Relaxed crystal structures

NbN (P63/mmc), relaxed in r2SCAN:
{"group": "P6_3/mmc", "cell": {"a": 2.976, "c": 11.284}, "sites": [["Nb", "4f", "1/3", "2/3", 0.6225], ["N", "2a", 0, 0, 0], ["N", "2c", "1/3", "2/3", 0.25]]}

LaNbN2 (R-3m), relaxed in r2SCAN:
{"group": "R-3m", "cell": {"a": 3.286, "c": 17.356}, "sites": [["La", "3a", 0, 0, 0], ["Nb", "3b", 0, 0, 0.5], ["N", "6c", 0, 0, 0.2318]]}

YNb2N4 (C2/m), relaxed in r2SCAN:
{"group": "C2/m", "cell": {"a": 11.239, "b": 3.141, "c": 5.406, "beta": 102.7}, "sites": [["Y", "2a", 0, 0, 0], ["Nb", "4i", 0.2289, 0, 0.7299], ["N", "4i", 0.1565, 0, 0.3646], ["N", "4i", 0.6379, 0, 0.8827]]}

LaNb2N4 (C2/m), relaxed in r2SCAN:
{"group": "C2/m", "cell": {"a": 12.046, "b": 3.178, "c": 5.381, "beta": 102.22}, "sites": [["La", "2a", 0, 0, 0], ["Nb", "4i", 0.2333, 0, 0.7345], ["N", "4i", 0.1624, 0, 0.3673], ["N", "4i", 0.6479, 0, 0.8834]]}

YNb3N6 (Cm), relaxed in r2SCAN:
{"group": "Cm", "cell": {"a": 5.48, "b": 9.286, "c": 5.948, "beta": 110.14}, "sites": [["Y", "2a", 0, 0, 0], ["Nb", "2a", 0.5596, 0, 0.4438], ["Nb", "4b", 0.5801, 0.3306, 0.5268], ["N", "2a", 0.8114, 0, 0.2896], ["N", "2a", 0.2417, 0, 0.7217], ["N", "4b", 0.7899, 0.3426, 0.3078], ["N", "4b", 0.276, 0.3422, 0.6868]]}

YNb3N6 (C2), relaxed in r2SCAN:
{"group": "C2", "cell": {"a": 5.37, "b": 9.31, "c": 5.865, "beta": 107.5}, "sites": [["Y", "2a", 0, 0, 0], ["Nb", "2b", 0, 0.5075, 0.5], ["Nb", "2b", 0, 0.8422, 0.5], ["Nb", "2b", 0, 0.1773, 0.5], ["N", "4c", 0.7796, -0.0035, 0.2986], ["N", "4c", 0.7631, 0.336, 0.3058], ["N", "4c", 0.7596, 0.6558, 0.3038]]}

ThNb2N4 (C2/m), relaxed in r2SCAN:
{"group": "C2/m", "cell": {"a": 11.752, "b": 3.185, "c": 5.365, "beta": 102.26}, "sites": [["Th", "2a", 0, 0, 0], ["Nb", "4i", 0.2344, 0, 0.7342], ["N", "4i", 0.1556, 0, 0.3643], ["N", "4i", 0.641, 0, 0.8813]]}
